Relaxed structures from a DFT study of Cu at the Σ5 (310)[001] symmetric tilt grain boundary in bcc Mo

They can include metastable forms and reference structures, such as a clean host or a free molecule. Learned potentials proposed many of the starting structures, and made any amorphous part.

A periodic cell (CuMo129), relaxed in r2SCAN with the first 15 atoms held:
130
Lattice="7.8769 4.9818 0 -7.8769 4.9818 0 0 0 26.3914" pbc="T T T"
Mo -4.726 4.444 0
Mo -1.575 4.444 0
Mo 1.575 4.444 0
Mo 4.726 4.444 0
Mo 0 9.426 0
Mo -1.998 1.502 1.194
Mo 1.153 1.502 1.194
Mo -3.573 6.484 1.194
Mo -0.422 6.484 1.194
Mo 2.728 6.484 1.194
Mo -1.153 1.502 25.198
Mo 1.998 1.502 25.198
Mo -2.728 6.484 25.198
Mo 0.422 6.484 25.198
Mo 3.573 6.484 25.198
Mo -3.466 3.5 2.117
Mo -0.315 3.5 2.117
Mo 2.835 3.5 2.119
Mo -1.891 8.482 2.116
Mo 1.259 8.482 2.118
Mo -0.332 0.49 3.116
Mo -5.057 5.472 3.111
Mo -1.907 5.474 3.118
Mo 1.242 5.471 3.111
Mo 4.394 5.471 3.116
Mo -1.897 2.5 4.119
Mo 1.254 2.501 4.121
Mo -3.473 7.479 4.123
Mo -0.321 7.479 4.12
Mo 2.831 7.483 4.122
Mo -6.62 4.486 5.11
Mo -3.469 4.486 5.109
Mo -0.32 4.485 5.106
Mo 2.833 4.485 5.11
Mo 5.984 4.483 5.106
Mo -0.319 1.493 6.102
Mo -5.04 6.474 6.098
Mo -1.892 6.479 6.118
Mo 1.256 6.473 6.094
Mo 4.408 6.474 6.101
Mo -5.042 3.491 7.112
Mo -1.894 3.492 7.108
Mo 1.261 3.489 7.11
Mo 4.411 3.491 7.109
Mo -0.32 8.47 7.098
Mo -6.605 5.485 8.102
Mo -3.463 5.492 8.114
Mo -0.313 5.484 8.1
Mo 2.836 5.483 8.1
Mo 5.988 5.484 8.103
Mo -3.462 2.489 9.087
Mo -0.314 2.492 9.088
Mo 2.843 2.482 9.092
Mo -1.889 7.487 9.14
Mo 1.263 7.459 9.077
Mo -0.28 9.499 10.039
Mo -5.036 4.496 10.099
Mo -1.902 4.483 10.1
Mo 1.265 4.484 10.089
Mo 4.399 4.503 10.09
Mo -1.872 1.436 11.111
Mo 1.279 1.488 11.101
Mo -0.289 6.448 11.075
Mo -3.416 6.485 11.138
Mo 2.847 6.463 11.087
Cu -1.81 8.512 11.88
Mo -3.565 3.45 12.002
Mo -0.402 3.479 11.994
Mo 2.775 3.48 11.991
Mo 1.134 8.461 11.989
Mo -0.025 0.521 13.195
Mo -4.725 5.508 13.189
Mo -1.585 5.521 13.166
Mo 1.564 5.508 13.194
Mo 4.729 5.482 13.234
Mo -2.747 3.474 14.387
Mo 0.395 3.466 14.383
Mo 3.536 3.462 14.39
Mo -1.23 8.421 14.358
Mo 1.992 8.441 14.372
Mo -1.289 1.47 15.294
Mo 1.866 1.465 15.3
Mo -2.862 6.448 15.306
Mo 0.283 6.468 15.274
Mo 3.452 6.45 15.283
Mo -4.42 4.482 16.296
Mo -1.259 4.483 16.3
Mo 1.887 4.486 16.297
Mo 5.047 4.47 16.295
Mo 0.294 9.451 16.265
Mo -2.844 2.469 17.302
Mo 0.308 2.465 17.302
Mo 3.458 2.471 17.31
Mo -1.268 7.455 17.302
Mo 1.878 7.458 17.302
Mo -5.989 5.474 18.29
Mo -2.836 5.47 18.292
Mo 0.312 5.473 18.287
Mo 3.463 5.472 18.283
Mo 6.613 5.47 18.283
Mo -4.412 3.481 19.281
Mo -1.262 3.481 19.281
Mo 1.888 3.484 19.284
Mo 5.041 3.48 19.284
Mo 0.315 8.466 19.272
Mo 0.315 1.483 20.292
Mo -4.413 6.464 20.29
Mo -1.26 6.465 20.291
Mo 1.89 6.465 20.291
Mo 5.041 6.465 20.291
Mo -5.982 4.476 21.285
Mo -2.831 4.476 21.286
Mo 0.32 4.476 21.285
Mo 3.469 4.476 21.284
Mo 6.62 4.477 21.284
Mo -1.254 2.492 22.27
Mo 1.897 2.492 22.27
Mo -2.829 7.474 22.271
Mo 0.322 7.475 22.268
Mo 3.472 7.474 22.27
Mo 0.331 0.485 23.277
Mo -4.395 5.467 23.278
Mo -1.244 5.468 23.277
Mo 1.907 5.467 23.277
Mo 5.057 5.467 23.278
Mo -2.836 3.497 24.277
Mo 0.315 3.497 24.277
Mo 3.466 3.498 24.276
Mo -1.26 8.48 24.277
Mo 1.89 8.479 24.277

A periodic cell (CuMo130), relaxed in r2SCAN with the first 15 atoms held:
131
Lattice="7.8769 4.9818 0 -7.8769 4.9818 0 0 0 26.3914" pbc="T T T"
Mo -4.726 4.444 0
Mo -1.575 4.444 0
Mo 1.575 4.444 0
Mo 4.726 4.444 0
Mo 0 9.426 0
Mo -1.998 1.502 1.194
Mo 1.153 1.502 1.194
Mo -3.573 6.484 1.194
Mo -0.422 6.484 1.194
Mo 2.728 6.484 1.194
Mo -1.153 1.502 25.198
Mo 1.998 1.502 25.198
Mo -2.728 6.484 25.198
Mo 0.422 6.484 25.198
Mo 3.573 6.484 25.198
Mo -3.457 3.497 2.103
Mo -0.307 3.497 2.101
Mo 2.843 3.498 2.102
Mo -1.882 8.479 2.101
Mo 1.269 8.479 2.099
Mo -0.323 0.488 3.097
Mo -5.048 5.468 3.094
Mo -1.897 5.467 3.099
Mo 1.253 5.469 3.099
Mo 4.404 5.468 3.097
Mo -1.882 2.497 4.099
Mo 1.27 2.498 4.098
Mo -3.457 7.479 4.097
Mo -0.306 7.479 4.099
Mo 2.844 7.481 4.1
Mo -6.602 4.479 5.073
Mo -3.449 4.483 5.082
Mo -0.301 4.484 5.081
Mo 2.85 4.484 5.079
Mo 6.002 4.484 5.08
Mo -0.296 1.494 6.068
Mo -5.02 6.47 6.058
Mo -1.869 6.475 6.068
Mo 1.278 6.474 6.072
Mo 4.428 6.476 6.065
Mo -5.019 3.493 7.076
Mo -1.866 3.496 7.075
Mo 1.282 3.493 7.072
Mo 4.438 3.492 7.062
Mo -0.29 8.47 7.074
Mo -6.583 5.472 8.038
Mo -3.431 5.484 8.069
Mo -0.283 5.481 8.075
Mo 2.864 5.492 8.065
Mo 6.025 5.49 8.063
Mo -3.43 2.494 9.045
Mo -0.278 2.49 9.047
Mo 2.878 2.481 9.004
Mo -1.845 7.463 9.044
Mo 1.297 7.469 9.056
Mo 1.293 4.5 10.046
Mo 4.488 4.528 9.992
Mo -0.276 9.468 10.047
Mo -5.003 4.489 10.055
Mo -1.858 4.492 10.063
Mo 1.313 1.456 10.929
Mo -1.833 1.495 11.072
Mo -3.401 6.449 11.058
Mo -0.269 6.458 11.08
Mo 2.861 6.488 11.071
Mo 3.016 3.589 11.78
Mo -3.504 3.457 11.978
Mo -0.375 3.492 11.997
Mo -1.911 8.456 11.968
Mo 1.2 8.459 11.988
Mo -0.053 0.461 13.205
Cu 1.577 2.373 13.195
Mo -4.669 5.442 13.185
Mo 1.578 5.404 13.194
Mo -1.59 5.532 13.203
Mo 4.746 5.532 13.187
Mo -2.812 3.471 14.425
Mo 3.529 3.49 14.396
Mo -1.218 8.437 14.414
Mo 1.953 8.455 14.406
Mo 0.138 3.587 14.614
Mo -1.323 1.467 15.334
Mo -2.891 6.476 15.321
Mo 0.291 6.487 15.321
Mo 3.422 6.457 15.313
Mo 1.84 1.455 15.462
Mo -4.45 4.487 16.345
Mo 1.858 4.501 16.347
Mo 5.008 4.493 16.329
Mo 0.277 9.472 16.337
Mo -1.337 4.53 16.4
Mo -2.878 2.481 17.348
Mo 3.432 2.49 17.345
Mo -1.295 7.476 17.346
Mo 1.857 7.47 17.337
Mo 0.276 2.48 17.387
Mo -2.873 5.49 18.332
Mo 0.287 5.493 18.328
Mo 3.436 5.482 18.318
Mo 6.583 5.484 18.326
Mo -6.018 5.473 18.356
Mo -4.438 3.488 19.319
Mo -1.288 3.492 19.33
Mo 1.867 3.493 19.32
Mo 5.016 3.496 19.317
Mo 0.292 8.474 19.316
Mo 0.292 1.488 20.334
Mo -4.432 6.475 20.323
Mo -1.28 6.476 20.327
Mo 1.871 6.475 20.32
Mo 5.018 6.475 20.323
Mo -5.998 4.479 21.32
Mo -2.848 4.483 21.313
Mo 0.304 4.484 21.313
Mo 3.454 4.483 21.311
Mo 6.603 4.483 21.311
Mo -1.269 2.497 22.296
Mo 1.882 2.499 22.295
Mo -2.843 7.479 22.293
Mo 0.308 7.48 22.292
Mo 3.457 7.479 22.293
Mo 0.323 0.486 23.297
Mo -4.403 5.47 23.295
Mo -1.253 5.469 23.295
Mo 1.897 5.47 23.294
Mo 5.048 5.468 23.292
Mo -2.844 3.497 24.293
Mo 0.306 3.498 24.293
Mo 3.457 3.498 24.294
Mo -1.27 8.479 24.291
Mo 1.882 8.479 24.296

A periodic cell (CuMo129), relaxed in r2SCAN with the first 15 atoms held:
130
Lattice="7.8769 4.9818 0 -7.8769 4.9818 0 0 0 26.3914" pbc="T T T"
Mo -4.726 4.444 0
Mo -1.575 4.444 0
Mo 1.575 4.444 0
Mo 4.726 4.444 0
Mo 0 9.426 0
Mo -1.998 1.502 1.194
Mo 1.153 1.502 1.194
Mo -3.573 6.484 1.194
Mo -0.422 6.484 1.194
Mo 2.728 6.484 1.194
Mo -1.153 1.502 25.198
Mo 1.998 1.502 25.198
Mo -2.728 6.484 25.198
Mo 0.422 6.484 25.198
Mo 3.573 6.484 25.198
Mo -3.474 3.495 2.117
Mo -0.323 3.493 2.113
Mo 2.829 3.494 2.116
Mo -1.898 8.477 2.115
Mo 1.253 8.476 2.112
Mo -0.34 0.482 3.114
Mo -5.067 5.462 3.114
Mo -1.915 5.462 3.114
Mo 1.236 5.464 3.114
Mo 4.387 5.462 3.113
Mo -1.906 2.488 4.119
Mo 1.246 2.489 4.122
Mo -3.483 7.469 4.12
Mo -0.332 7.47 4.123
Mo 2.82 7.469 4.12
Mo -6.631 4.47 5.101
Mo -3.482 4.474 5.116
Mo -0.333 4.47 5.102
Mo 2.819 4.47 5.109
Mo 5.969 4.471 5.107
Mo -0.332 1.475 6.103
Mo -5.059 6.458 6.094
Mo -1.91 6.459 6.095
Mo 1.239 6.457 6.1
Mo 4.391 6.458 6.098
Mo -5.062 3.475 7.104
Mo -1.909 3.475 7.1
Mo 1.239 3.475 7.106
Mo 4.392 3.475 7.105
Mo -0.33 8.457 7.104
Mo -6.635 5.458 8.094
Mo -3.482 5.478 8.135
Mo -0.327 5.457 8.099
Mo 2.822 5.468 8.108
Mo 5.966 5.471 8.101
Mo -3.482 2.451 9.088
Mo -0.332 2.46 9.083
Mo 2.808 2.472 9.075
Mo 1.241 7.439 9.082
Mo -1.885 7.465 9.061
Mo -5.084 4.448 10.075
Mo -1.905 4.447 10.065
Mo 4.375 4.439 10.098
Mo 1.242 4.478 10.096
Mo -0.349 9.457 10.096
Cu -3.443 6.386 11.003
Mo -1.879 1.456 11.093
Mo 1.31 1.457 11.072
Mo -0.377 6.449 11.084
Mo 2.829 6.46 11.108
Mo 2.711 3.446 12.024
Mo -3.558 3.535 11.975
Mo -0.414 3.468 11.99
Mo -2.051 8.424 12.035
Mo 1.14 8.449 12.001
Mo -0.011 0.55 13.173
Mo -1.548 5.49 13.225
Mo 1.578 5.516 13.206
Mo 4.732 5.515 13.178
Mo -4.714 5.587 13.227
Mo -2.733 3.468 14.385
Mo 0.419 3.481 14.39
Mo 3.568 3.509 14.395
Mo -1.147 8.469 14.367
Mo 2.013 8.504 14.363
Mo -1.25 1.487 15.31
Mo 1.903 1.491 15.297
Mo -2.829 6.478 15.282
Mo 0.322 6.471 15.302
Mo 3.469 6.479 15.299
Mo -4.382 4.505 16.297
Mo -1.24 4.499 16.302
Mo 1.911 4.505 16.308
Mo 5.07 4.503 16.304
Mo 0.344 9.485 16.297
Mo -2.819 2.491 17.31
Mo 0.331 2.493 17.312
Mo 3.485 2.494 17.303
Mo -1.242 7.472 17.303
Mo 1.908 7.478 17.301
Mo -5.967 5.49 18.29
Mo -2.817 5.489 18.289
Mo 0.333 5.489 18.294
Mo 3.485 5.49 18.293
Mo 6.635 5.487 18.295
Mo -4.394 3.498 19.284
Mo -1.243 3.496 19.285
Mo 1.909 3.497 19.288
Mo 5.06 3.497 19.285
Mo 0.333 8.478 19.283
Mo 0.332 1.495 20.295
Mo -4.394 6.479 20.294
Mo -1.243 6.478 20.294
Mo 1.907 6.479 20.293
Mo 5.058 6.478 20.295
Mo -5.968 4.486 21.287
Mo -2.818 4.487 21.288
Mo 0.333 4.487 21.288
Mo 3.484 4.488 21.288
Mo 6.635 4.486 21.287
Mo -1.243 2.501 22.272
Mo 1.908 2.5 22.273
Mo -2.819 7.483 22.272
Mo 0.332 7.482 22.271
Mo 3.483 7.484 22.272
Mo 0.338 0.491 23.279
Mo -4.388 5.473 23.279
Mo -1.238 5.473 23.279
Mo 1.912 5.473 23.278
Mo 5.064 5.473 23.279
Mo -2.832 3.5 24.279
Mo 0.319 3.5 24.279
Mo 3.469 3.5 24.278
Mo -1.257 8.482 24.277
Mo 1.894 8.482 24.278

A periodic cell (CuMo129), relaxed in r2SCAN with the first 15 atoms held:
130
Lattice="7.8769 4.9818 0 -7.8769 4.9818 0 0 0 26.3914" pbc="T T T"
Mo -4.726 4.444 0
Mo -1.575 4.444 0
Mo 1.575 4.444 0
Mo 4.726 4.444 0
Mo 0 9.426 0
Mo -1.998 1.502 1.194
Mo 1.153 1.502 1.194
Mo -3.573 6.484 1.194
Mo -0.422 6.484 1.194
Mo 2.728 6.484 1.194
Mo -1.153 1.502 25.198
Mo 1.998 1.502 25.198
Mo -2.728 6.484 25.198
Mo 0.422 6.484 25.198
Mo 3.573 6.484 25.198
Mo -3.472 3.496 2.115
Mo -0.322 3.496 2.116
Mo 2.828 3.496 2.117
Mo -1.898 8.478 2.115
Mo 1.253 8.479 2.117
Mo -0.341 0.484 3.114
Mo -5.067 5.466 3.114
Mo -1.917 5.466 3.113
Mo 1.235 5.466 3.114
Mo 4.385 5.465 3.114
Mo -1.91 2.492 4.121
Mo 1.24 2.491 4.121
Mo -3.486 7.473 4.122
Mo -0.334 7.473 4.121
Mo 2.817 7.473 4.12
Mo -6.637 4.477 5.107
Mo -3.485 4.475 5.106
Mo -0.334 4.474 5.105
Mo 2.816 4.476 5.107
Mo 5.966 4.475 5.104
Mo -0.339 1.482 6.104
Mo -5.066 6.466 6.102
Mo -1.913 6.463 6.097
Mo 1.238 6.464 6.099
Mo 4.388 6.462 6.1
Mo -5.067 3.48 7.106
Mo -1.915 3.48 7.112
Mo 1.233 3.48 7.108
Mo 4.387 3.479 7.113
Mo -0.339 8.461 7.108
Mo -6.64 5.47 8.107
Mo -3.488 5.466 8.098
Mo -0.339 5.468 8.097
Mo 2.811 5.466 8.108
Mo 5.964 5.468 8.104
Mo -3.489 2.466 9.083
Mo -0.335 2.474 9.098
Mo 2.813 2.473 9.095
Mo -1.908 7.449 9.085
Mo 1.241 7.455 9.079
Mo -5.081 4.478 10.092
Mo -1.933 4.476 10.097
Mo 1.218 4.482 10.1
Mo 4.382 4.477 10.1
Mo -0.35 9.46 10.094
Mo -1.894 1.466 11.099
Mo 1.243 1.472 11.097
Mo -3.481 6.432 11.081
Mo -0.331 6.444 11.066
Mo 2.832 6.447 11.093
Mo -3.6 3.44 12.02
Mo -0.491 3.495 12.04
Mo 2.716 3.472 12.009
Mo -2.006 8.413 12.014
Mo 1.129 8.427 12.007
Mo 0.011 0.518 13.19
Mo -4.705 5.485 13.206
Mo 1.548 5.493 13.18
Mo 4.724 5.498 13.198
Cu -1.418 5.722 13.294
Mo -2.667 3.524 14.343
Mo 0.438 3.469 14.377
Mo 3.591 3.458 14.39
Mo -1.142 8.437 14.393
Mo 2.008 8.463 14.39
Mo -1.254 1.493 15.284
Mo 1.896 1.483 15.295
Mo -2.826 6.469 15.32
Mo 0.351 6.463 15.331
Mo 3.49 6.471 15.288
Mo -4.371 4.503 16.293
Mo -1.221 4.503 16.289
Mo 1.929 4.498 16.304
Mo 5.073 4.501 16.299
Mo 0.342 9.484 16.297
Mo -2.813 2.496 17.289
Mo 0.338 2.487 17.308
Mo 3.484 2.492 17.312
Mo -1.244 7.47 17.31
Mo 1.918 7.476 17.305
Mo -5.96 5.485 18.285
Mo -2.81 5.486 18.295
Mo 0.339 5.484 18.298
Mo 3.492 5.489 18.288
Mo 6.64 5.487 18.289
Mo -4.386 3.495 19.284
Mo -1.238 3.496 19.277
Mo 1.914 3.495 19.286
Mo 5.064 3.494 19.284
Mo 0.338 8.477 19.281
Mo 0.336 1.494 20.293
Mo -4.389 6.477 20.293
Mo -1.239 6.476 20.296
Mo 1.913 6.479 20.293
Mo 5.063 6.477 20.288
Mo -5.965 4.486 21.285
Mo -2.814 4.483 21.286
Mo 0.336 4.484 21.288
Mo 3.488 4.487 21.286
Mo 6.638 4.486 21.288
Mo -1.24 2.5 22.271
Mo 1.91 2.499 22.272
Mo -2.816 7.481 22.272
Mo 0.336 7.482 22.27
Mo 3.487 7.482 22.272
Mo 0.34 0.49 23.278
Mo -4.387 5.472 23.277
Mo -1.236 5.471 23.279
Mo 1.915 5.471 23.278
Mo 5.066 5.472 23.277
Mo -2.83 3.5 24.277
Mo 0.32 3.499 24.278
Mo 3.471 3.499 24.277
Mo -1.254 8.481 24.278
Mo 1.897 8.481 24.276

A periodic cell (CuMo129), relaxed in r2SCAN with the first 15 atoms held:
130
Lattice="7.8769 4.9818 0 -7.8769 4.9818 0 0 0 26.3914" pbc="T T T"
Mo -4.726 4.444 0
Mo -1.575 4.444 0
Mo 1.575 4.444 0
Mo 4.726 4.444 0
Mo 0 9.426 0
Mo -1.998 1.502 1.194
Mo 1.153 1.502 1.194
Mo -3.573 6.484 1.194
Mo -0.422 6.484 1.194
Mo 2.728 6.484 1.194
Mo -1.153 1.502 25.198
Mo 1.998 1.502 25.198
Mo -2.728 6.484 25.198
Mo 0.422 6.484 25.198
Mo 3.573 6.484 25.198
Mo -3.471 3.5 2.116
Mo -0.321 3.497 2.114
Mo 2.83 3.499 2.117
Mo -1.896 8.478 2.117
Mo 1.255 8.478 2.118
Mo -0.338 0.485 3.113
Mo -5.066 5.468 3.117
Mo -1.914 5.468 3.113
Mo 1.235 5.466 3.114
Mo 4.388 5.469 3.114
Mo -1.906 2.494 4.123
Mo 1.243 2.492 4.123
Mo -3.481 7.475 4.118
Mo -0.333 7.479 4.132
Mo 2.816 7.475 4.117
Mo -6.635 4.476 5.104
Mo -3.485 4.476 5.109
Mo -0.332 4.477 5.105
Mo 2.82 4.478 5.109
Mo 5.973 4.477 5.1
Mo -0.335 1.485 6.097
Mo -5.056 6.47 6.096
Mo -1.909 6.468 6.094
Mo 1.242 6.47 6.1
Mo 4.387 6.47 6.095
Mo -5.06 3.48 7.105
Mo -1.906 3.492 7.108
Mo 1.241 3.489 7.106
Mo 4.391 3.483 7.102
Mo -0.336 8.476 7.147
Mo -6.625 5.483 8.092
Mo -3.482 5.474 8.099
Mo -0.332 5.458 8.1
Mo 2.818 5.471 8.098
Mo 5.948 5.492 8.064
Mo -0.328 2.426 9.107
Mo -3.477 2.483 9.081
Mo 2.816 2.477 9.084
Mo -1.927 7.435 9.064
Mo 1.255 7.454 9.08
Cu -0.385 9.467 10.008
Mo -5.105 4.492 10.081
Mo -1.921 4.489 10.091
Mo 1.251 4.486 10.089
Mo 4.442 4.495 10.078
Mo -0.321 6.49 11.048
Mo -1.885 1.492 11.104
Mo 1.272 1.479 11.114
Mo -3.462 6.466 11.087
Mo 2.836 6.469 11.082
Mo -3.58 3.48 11.995
Mo -0.41 3.491 11.998
Mo 2.754 3.494 11.989
Mo 1.155 8.439 11.989
Mo -1.981 8.463 12.001
Mo 0.014 0.522 13.186
Mo -4.726 5.536 13.189
Mo -1.572 5.536 13.186
Mo 1.581 5.522 13.183
Mo 4.741 5.503 13.186
Mo -2.729 3.483 14.375
Mo 0.426 3.478 14.384
Mo 3.57 3.466 14.387
Mo -1.162 8.447 14.382
Mo 1.992 8.456 14.355
Mo -1.256 1.476 15.287
Mo 1.892 1.473 15.305
Mo -2.832 6.461 15.307
Mo 0.321 6.462 15.303
Mo 3.471 6.461 15.297
Mo -4.391 4.49 16.299
Mo -1.238 4.49 16.295
Mo 1.912 4.492 16.3
Mo 5.061 4.494 16.301
Mo 0.337 9.473 16.301
Mo -2.821 2.483 17.303
Mo 0.328 2.482 17.305
Mo 3.479 2.483 17.309
Mo -1.246 7.464 17.305
Mo 1.906 7.466 17.3
Mo -5.973 5.48 18.292
Mo -2.822 5.479 18.291
Mo 0.33 5.478 18.291
Mo 3.481 5.48 18.29
Mo 6.631 5.481 18.288
Mo -4.396 3.489 19.284
Mo -1.245 3.49 19.282
Mo 1.905 3.49 19.285
Mo 5.055 3.489 19.284
Mo 0.33 8.471 19.283
Mo 0.33 1.489 20.294
Mo -4.396 6.471 20.294
Mo -1.245 6.472 20.293
Mo 1.905 6.473 20.292
Mo 5.056 6.473 20.293
Mo -5.97 4.481 21.287
Mo -2.82 4.482 21.286
Mo 0.331 4.481 21.287
Mo 3.483 4.482 21.287
Mo 6.633 4.482 21.286
Mo -1.245 2.497 22.271
Mo 1.905 2.497 22.272
Mo -2.82 7.479 22.272
Mo 0.331 7.479 22.272
Mo 3.481 7.479 22.272
Mo 0.337 0.488 23.279
Mo -4.389 5.47 23.278
Mo -1.239 5.47 23.278
Mo 1.912 5.47 23.279
Mo 5.063 5.47 23.278
Mo -2.832 3.499 24.277
Mo 0.319 3.499 24.277
Mo 3.469 3.499 24.279
Mo -1.257 8.481 24.278
Mo 1.894 8.48 24.278

A periodic cell (CuMo130), relaxed in r2SCAN with the first 15 atoms held:
131
Lattice="7.8769 4.9818 0 -7.8769 4.9818 0 0 0 26.3914" pbc="T T T"
Mo -4.726 4.444 0
Mo -1.575 4.444 0
Mo 1.575 4.444 0
Mo 4.726 4.444 0
Mo 0 9.426 0
Mo -1.998 1.502 1.194
Mo 1.153 1.502 1.194
Mo -3.573 6.484 1.194
Mo -0.422 6.484 1.194
Mo 2.728 6.484 1.194
Mo -1.153 1.502 25.198
Mo 1.998 1.502 25.198
Mo -2.728 6.484 25.198
Mo 0.422 6.484 25.198
Mo 3.573 6.484 25.198
Mo -3.493 3.487 2.104
Mo -0.342 3.487 2.103
Mo 2.809 3.487 2.102
Mo -1.917 8.47 2.104
Mo 1.234 8.469 2.1
Mo -0.374 0.471 3.097
Mo -5.1 5.453 3.094
Mo -1.948 5.453 3.095
Mo 1.202 5.453 3.099
Mo 4.353 5.452 3.097
Mo -1.959 2.475 4.101
Mo 1.192 2.475 4.101
Mo -3.533 7.457 4.103
Mo -0.383 7.457 4.103
Mo 2.768 7.455 4.103
Mo -6.698 4.452 5.074
Mo -3.547 4.453 5.079
Mo -0.396 4.453 5.076
Mo 2.757 4.455 5.079
Mo 5.904 4.457 5.083
Mo -0.412 1.458 6.072
Mo -5.135 6.438 6.067
Mo -1.986 6.44 6.064
Mo 1.166 6.44 6.073
Mo 4.315 6.438 6.075
Mo -5.155 3.45 7.079
Mo -2.01 3.453 7.075
Mo 1.147 3.456 7.072
Mo 4.3 3.451 7.082
Mo -0.428 8.43 7.08
Mo -6.747 5.427 8.039
Mo -0.432 5.426 8.048
Mo -3.593 5.429 8.053
Mo 2.723 5.435 8.069
Mo 5.861 5.438 8.071
Mo 2.697 2.441 9.03
Mo -0.475 2.456 9.031
Mo -2.022 7.429 9.028
Mo 1.129 7.422 9.046
Mo -3.606 2.438 9.063
Mo -5.236 4.409 10.054
Mo -2.054 4.43 10.064
Mo 1.148 4.444 10.055
Mo 4.277 4.425 10.085
Mo -0.477 9.404 10.072
Mo 1.012 1.505 10.889
Mo -2.035 1.446 11.048
Mo -3.639 6.358 10.979
Mo -0.426 6.362 10.957
Mo 2.736 6.399 11.045
Mo 2.648 3.353 12.043
Mo -0.518 3.5 12.001
Mo -2.155 8.343 12.041
Mo -3.787 3.462 12.065
Mo 0.909 8.211 12.101
Cu -5.642 5.355 12.579
Mo -0.233 0.534 13.106
Mo 1.695 5.515 13.241
Mo 4.694 5.528 13.168
Mo -1.115 5.711 13.335
Mo -3.609 6 13.553
Mo -2.567 3.537 14.367
Mo 0.542 3.455 14.374
Mo -1.126 8.521 14.42
Mo 2.163 8.553 14.396
Mo 3.635 3.559 14.454
Mo -1.15 1.518 15.321
Mo 2.075 1.503 15.254
Mo 3.59 6.545 15.33
Mo 0.491 6.553 15.373
Mo -2.58 6.561 15.616
Mo -4.235 4.54 16.333
Mo 2.017 4.54 16.339
Mo 0.473 9.537 16.296
Mo -1.076 4.498 16.358
Mo 5.168 4.561 16.375
Mo -2.701 2.536 17.337
Mo 0.452 2.517 17.329
Mo 2.035 7.521 17.34
Mo 3.569 2.543 17.381
Mo -1.087 7.541 17.4
Mo -5.865 5.528 18.309
Mo 0.448 5.518 18.337
Mo 3.584 5.53 18.327
Mo 6.741 5.526 18.321
Mo -2.71 5.503 18.384
Mo -4.297 3.527 19.314
Mo -1.147 3.519 19.322
Mo 1.993 3.524 19.32
Mo 5.148 3.531 19.338
Mo 0.439 8.517 19.32
Mo 0.409 1.521 20.319
Mo -4.322 6.502 20.329
Mo -1.164 6.502 20.336
Mo 1.984 6.502 20.325
Mo 5.135 6.507 20.32
Mo -5.905 4.508 21.308
Mo -2.754 4.5 21.327
Mo 0.398 4.505 21.313
Mo 3.546 4.508 21.312
Mo 6.697 4.509 21.312
Mo -1.192 2.515 22.292
Mo 1.957 2.516 22.292
Mo -2.769 7.497 22.296
Mo 0.385 7.501 22.293
Mo 3.535 7.5 22.291
Mo 0.372 0.501 23.292
Mo -4.355 5.483 23.295
Mo -1.203 5.482 23.299
Mo 1.947 5.482 23.294
Mo 5.098 5.483 23.291
Mo -2.813 3.501 24.296
Mo 0.339 3.502 24.291
Mo 3.49 3.505 24.29
Mo -1.235 8.486 24.29
Mo 1.914 8.486 24.289
